Relaxed structures: Ca(111) on Ga-ended Ti2GaC(0001) (211 MAX structure)

The metal film is strained to fit the substrate, and the learned potential PET-MAD placed it. DFT then relaxed the substrate's upper half and the film's two nearest planes, with the rest of the film rigid.

The substrate's slab alone (24 C, 24 Ga and 48 Ti atoms), relaxed in r2SCAN+rVV10:
96
Lattice="-9.1835 -5.3021 0 0 -10.6042 0 0 0 34.2074" pbc="T T F"
Ti -6.123 -12.372 5.5
Ti -7.654 -9.721 5.5
Ti -4.593 -9.721 5.5
Ti -1.531 -9.721 5.5
Ti -6.123 -7.07 5.5
Ti -3.062 -7.07 5.5
Ti -0.001 -7.07 5.5
Ti -7.654 -4.419 5.5
Ti -4.593 -4.419 5.5
Ti -1.531 -4.419 5.5
Ti -3.062 -1.768 5.5
Ti -0.001 -1.768 5.5
C -7.654 -13.256 6.615
C -6.124 -10.605 6.615
C -3.062 -10.605 6.615
C -7.654 -7.954 6.615
C -4.593 -7.954 6.615
C -1.532 -7.954 6.615
C -6.124 -5.303 6.615
C -3.062 -5.303 6.615
C -0.001 -5.303 6.615
C -4.593 -2.652 6.615
C -1.532 -2.652 6.615
C -0.001 0 6.615
Ti -7.654 -11.488 7.781
Ti -4.593 -11.488 7.781
Ti -6.124 -8.837 7.781
Ti -3.062 -8.837 7.781
Ti -0.001 -8.837 7.781
Ti -7.654 -6.186 7.781
Ti -4.593 -6.186 7.781
Ti -1.532 -6.186 7.781
Ti -6.124 -3.535 7.781
Ti -3.062 -3.535 7.781
Ti -0.001 -3.535 7.781
Ti -1.532 -0.884 7.781
Ga -6.122 -12.372 9.957
Ga -7.653 -9.72 9.957
Ga -4.592 -9.72 9.957
Ga -1.531 -9.72 9.957
Ga -6.122 -7.069 9.957
Ga -3.061 -7.069 9.957
Ga 0 -7.069 9.957
Ga -7.653 -4.418 9.957
Ga -4.592 -4.418 9.957
Ga -1.531 -4.418 9.957
Ga -3.061 -1.767 9.957
Ga 0 -1.767 9.957
Ti -4.59 -11.488 12.148
Ti -1.531 -11.482 12.146
Ti -6.134 -8.854 12.147
Ti -3.064 -8.848 12.133
Ti -7.651 -6.179 12.146
Ti -4.601 -6.184 12.141
Ti -6.124 -3.541 12.144
Ti -3.052 -3.53 12.148
Ti -7.662 -11.481 12.161
Ti -0.007 -8.83 12.156
Ti -1.527 -6.182 12.155
Ti -0.006 -3.539 12.172
C -9.177 -15.891 13.28
C -7.664 -13.246 13.273
C -6.122 -10.609 13.293
C -3.062 -10.601 13.287
C -7.655 -7.965 13.278
C -4.608 -7.964 13.25
C -1.546 -7.957 13.285
C -6.121 -5.303 13.282
C -3.056 -5.298 13.257
C -0.009 -5.3 13.306
C -4.584 -2.671 13.274
C -1.53 -2.637 13.297
Ti -6.108 -12.395 14.403
Ti -3.071 -12.358 14.449
Ti -6.153 -7.095 14.424
Ti -3.099 -7.086 14.384
Ti -9.163 -7.029 14.416
Ti -7.63 -14.99 14.461
Ti -7.65 -9.749 14.485
Ti -4.579 -9.707 14.452
Ti -1.542 -9.731 14.459
Ti -0.033 -7.066 14.469
Ti -4.569 -4.441 14.455
Ti -1.555 -4.402 14.471
Ga -7.557 -12.269 16.644
Ga -4.945 -11.271 16.583
Ga -0.067 -9.155 16.622
Ga -5.731 -8.616 16.62
Ga -2.686 -8.487 16.606
Ga -7.243 -5.957 16.632
Ga -2.605 -5.855 16.636
Ga -1.5 -1.31 16.57
Ga -8.432 -8.224 16.724
Ga -0.146 -5.252 16.728
Ga -5.909 -3.602 16.657
Ga -3.34 -3.283 16.652

The strained film alone (28 Ca atoms), relaxed in r2SCAN+rVV10:
28
Lattice="-9.1835 -5.3021 0 0 -10.6042 0 0 0 34.2074" pbc="T T F"
Ca -5.913 -13.417 19.212
Ca -3.279 -10.436 19.194
Ca -7.207 -9.715 19.203
Ca -0.697 -7.401 19.19
Ca -4.628 -6.619 19.159
Ca -8.563 -5.895 19.198
Ca -1.948 -3.605 19.199
Ca -8.112 -14.218 22.303
Ca -5.47 -11.191 22.324
Ca -2.874 -8.152 22.295
Ca -6.796 -7.405 22.3
Ca -0.227 -5.137 22.312
Ca -4.163 -4.379 22.302
Ca -1.55 -1.342 22.318
Ca -3.744 -12.718 25.472
Ca -7.679 -11.961 25.472
Ca -1.12 -9.689 25.472
Ca -5.056 -8.931 25.472
Ca -8.991 -8.174 25.472
Ca -2.432 -5.901 25.472
Ca -6.368 -5.144 25.472
Ca -5.93 -13.476 28.675
Ca -3.306 -10.446 28.675
Ca -7.242 -9.689 28.675
Ca -0.682 -7.416 28.675
Ca -4.618 -6.659 28.675
Ca -8.554 -5.901 28.675
Ca -1.994 -3.629 28.675

The substrate's slab alone (24 C, 24 Ga and 48 Ti atoms), relaxed in r2SCAN+rVV10:
96
Lattice="-9.1835 -5.3021 0 0 -10.6042 0 0 0 34.2074" pbc="T T F"
Ti -6.123 -12.372 5.5
Ti -7.654 -9.721 5.5
Ti -4.593 -9.721 5.5
Ti -1.531 -9.721 5.5
Ti -6.123 -7.07 5.5
Ti -3.062 -7.07 5.5
Ti -0.001 -7.07 5.5
Ti -7.654 -4.419 5.5
Ti -4.593 -4.419 5.5
Ti -1.531 -4.419 5.5
Ti -3.062 -1.768 5.5
Ti -0.001 -1.768 5.5
C -7.654 -13.256 6.615
C -6.124 -10.605 6.615
C -3.062 -10.605 6.615
C -7.654 -7.954 6.615
C -4.593 -7.954 6.615
C -1.532 -7.954 6.615
C -6.124 -5.303 6.615
C -3.062 -5.303 6.615
C -0.001 -5.303 6.615
C -4.593 -2.652 6.615
C -1.532 -2.652 6.615
C -0.001 0 6.615
Ti -7.654 -11.488 7.781
Ti -4.593 -11.488 7.781
Ti -6.124 -8.837 7.781
Ti -3.062 -8.837 7.781
Ti -0.001 -8.837 7.781
Ti -7.654 -6.186 7.781
Ti -4.593 -6.186 7.781
Ti -1.532 -6.186 7.781
Ti -6.124 -3.535 7.781
Ti -3.062 -3.535 7.781
Ti -0.001 -3.535 7.781
Ti -1.532 -0.884 7.781
Ga -6.122 -12.372 9.957
Ga -7.653 -9.72 9.957
Ga -4.592 -9.72 9.957
Ga -1.531 -9.72 9.957
Ga -6.122 -7.069 9.957
Ga -3.061 -7.069 9.957
Ga 0 -7.069 9.957
Ga -7.653 -4.418 9.957
Ga -4.592 -4.418 9.957
Ga -1.531 -4.418 9.957
Ga -3.061 -1.767 9.957
Ga 0 -1.767 9.957
Ti -7.653 -11.488 12.141
Ti -4.592 -11.488 12.141
Ti -6.122 -8.837 12.141
Ti -3.061 -8.837 12.141
Ti 0 -8.837 12.141
Ti -7.653 -6.186 12.141
Ti -4.592 -6.186 12.141
Ti -1.531 -6.186 12.141
Ti -6.122 -3.535 12.141
Ti -3.061 -3.535 12.141
Ti 0 -3.535 12.141
Ti -1.531 -0.884 12.141
C -7.653 -13.255 13.272
C -6.122 -10.604 13.272
C -3.061 -10.604 13.272
C -7.653 -7.953 13.272
C -4.592 -7.953 13.272
C -1.53 -7.953 13.272
C -6.122 -5.302 13.272
C -3.061 -5.302 13.272
C 0 -5.302 13.272
C -4.592 -2.651 13.272
C -1.53 -2.651 13.272
C 0 0 13.272
Ti -6.122 -12.372 14.435
Ti -7.652 -9.721 14.435
Ti -4.591 -9.721 14.435
Ti -1.53 -9.721 14.435
Ti -6.122 -7.07 14.435
Ti -3.061 -7.07 14.435
Ti 0 -7.07 14.435
Ti -7.652 -4.419 14.435
Ti -4.591 -4.419 14.435
Ti -1.53 -4.419 14.435
Ti -3.061 -1.768 14.435
Ti 0 -1.768 14.435
Ga -7.654 -11.488 16.573
Ga -4.593 -11.488 16.573
Ga -6.123 -8.837 16.573
Ga -3.062 -8.837 16.573
Ga -0.001 -8.837 16.573
Ga -7.654 -6.186 16.573
Ga -4.593 -6.186 16.573
Ga -1.532 -6.186 16.573
Ga -6.123 -3.535 16.573
Ga -3.062 -3.535 16.573
Ga -0.001 -3.535 16.573
Ga -1.532 -0.884 16.573

The strained film alone (28 Ca atoms), relaxed in r2SCAN+rVV10:
28
Lattice="-9.1835 -5.3021 0 0 -10.6042 0 0 0 34.2074" pbc="T T F"
Ca -6.266 -14.068 18.955
Ca -3.643 -11.038 18.955
Ca -7.578 -10.281 18.955
Ca -1.019 -8.009 18.955
Ca -4.955 -7.251 18.955
Ca -8.89 -6.494 18.955
Ca -2.331 -4.221 18.955
Ca -8.451 -14.817 22.074
Ca -5.827 -11.787 22.074
Ca -3.204 -8.758 22.074
Ca -7.139 -8 22.074
Ca -0.58 -5.728 22.074
Ca -4.516 -4.97 22.074
Ca -1.892 -1.941 22.074
Ca -8.013 -12.548 25.273
Ca -1.453 -10.276 25.273
Ca -5.389 -9.519 25.273
Ca -2.765 -6.489 25.273
Ca -6.701 -5.731 25.273
Ca -0.141 -3.459 25.273
Ca -4.077 -2.702 25.273
Ca -6.263 -14.063 28.477
Ca -3.64 -11.033 28.477
Ca -7.575 -10.276 28.477
Ca -1.016 -8.004 28.477
Ca -4.952 -7.246 28.477
Ca -8.887 -6.489 28.477
Ca -2.328 -4.216 28.477
